Relaxed surfaces of ZrTi3N (Pm-3m)

Miller indices refer to the conventional cell with roughly a = 4.2 Å. A slab's termination, or an adsorbate's site, needn't be the most stable one. Unless it was free, the lattice is the bulk crystal's, which may come from another functional.

A (100) slab (4 N, 12 Ti and 4 Zr atoms), relaxed in r2SCAN with the first 10 atoms held:
20
Lattice="4.2385 0 0 0 4.2385 0 0 0 29.8348" pbc="T T F"
Ti 2.119 0 11.739
Ti 0 2.119 11.739
N 2.119 2.119 11.739
Zr 0 0 13.858
Ti 2.119 2.119 13.858
Ti 2.119 0 15.977
Ti 0 2.119 15.977
N 2.119 2.119 15.977
Zr 0 0 18.096
Ti 2.119 2.119 18.096
N 2.119 2.119 7.341
Ti 2.119 0 7.583
Ti 0 2.119 7.583
Zr 0 0 9.604
Ti 2.119 2.119 9.597
N 2.119 2.119 20.143
Ti 2.119 0 20.294
Ti 0 2.119 20.294
Ti 2.119 2.119 22.158
Zr 0 0 22.429

A (310) slab (16 N, 48 Ti and 16 Zr atoms), relaxed in r2SCAN with the first 26 atoms held:
80
Lattice="4.2385 0 0 0 26.8067 0 0 0 25.7227" pbc="T T F"
Zr 0 1.34 11.521
Ti 0 8.042 11.521
N 2.119 8.042 11.521
Zr 0 14.744 11.521
Ti 0 21.445 11.521
N 2.119 21.445 11.521
Ti 2.119 6.032 12.191
Ti 2.119 12.733 12.191
Ti 2.119 19.435 12.191
Ti 2.119 26.137 12.191
Ti 0 4.021 12.861
N 2.119 4.021 12.861
Zr 0 10.723 12.861
Ti 0 17.424 12.861
N 2.119 17.424 12.861
Zr 0 24.126 12.861
Ti 2.119 2.011 13.532
Ti 2.119 8.712 13.532
Ti 2.119 15.414 13.532
Ti 2.119 22.116 13.532
Ti 0 0 14.202
N 2.119 0 14.202
Zr 0 6.702 14.202
Ti 0 13.403 14.202
N 2.119 13.403 14.202
Zr 0 20.105 14.202
Zr 0 26.368 7.405
Ti 0 6.473 7.68
Ti 2.119 17.739 8.258
Ti 2.119 4.515 8.364
Ti 2.119 11.339 8.375
Ti 2.119 24.74 8.389
N 2.119 2.549 8.728
Zr 0 9.283 8.746
N 2.119 15.884 8.699
Zr 0 22.797 8.703
Ti 0 2.544 8.874
Ti 0 15.927 8.942
Ti 2.119 0.595 9.301
Ti 2.119 7.369 9.556
Ti 2.119 14.079 9.622
Ti 2.119 20.839 9.65
N 2.119 18.821 9.939
Zr 0 5.301 10.146
Zr 0 18.733 10.104
Ti 0 25.432 10.115
Ti 0 12.026 10.18
N 2.119 12.058 10.166
N 2.119 25.468 10.285
Ti 2.119 10.024 10.846
Ti 2.119 23.421 10.815
Ti 2.119 3.251 10.886
Ti 2.119 16.798 10.859
Ti 2.119 4.683 14.832
Ti 2.119 11.452 14.895
Ti 2.119 18.144 14.857
Ti 2.119 24.798 14.874
N 2.119 9.421 15.44
Zr 0 2.711 15.613
Ti 0 9.411 15.603
Zr 0 16.119 15.578
Ti 0 22.841 15.554
N 2.119 22.765 15.576
N 2.119 2.67 15.781
Ti 2.119 0.627 16.062
Ti 2.119 14.049 16.193
Ti 2.119 20.74 16.159
Ti 2.119 7.493 16.373
Ti 0 5.605 16.829
Ti 0 18.824 16.788
N 2.119 5.539 16.942
Zr 0 25.586 16.949
Zr 0 12.083 17.033
N 2.119 18.887 17.024
Ti 2.119 23.592 17.338
Ti 2.119 10.096 17.355
Ti 2.119 16.893 17.35
Ti 2.119 3.729 17.479
Ti 0 14.892 18.031
Zr 0 8.412 18.302
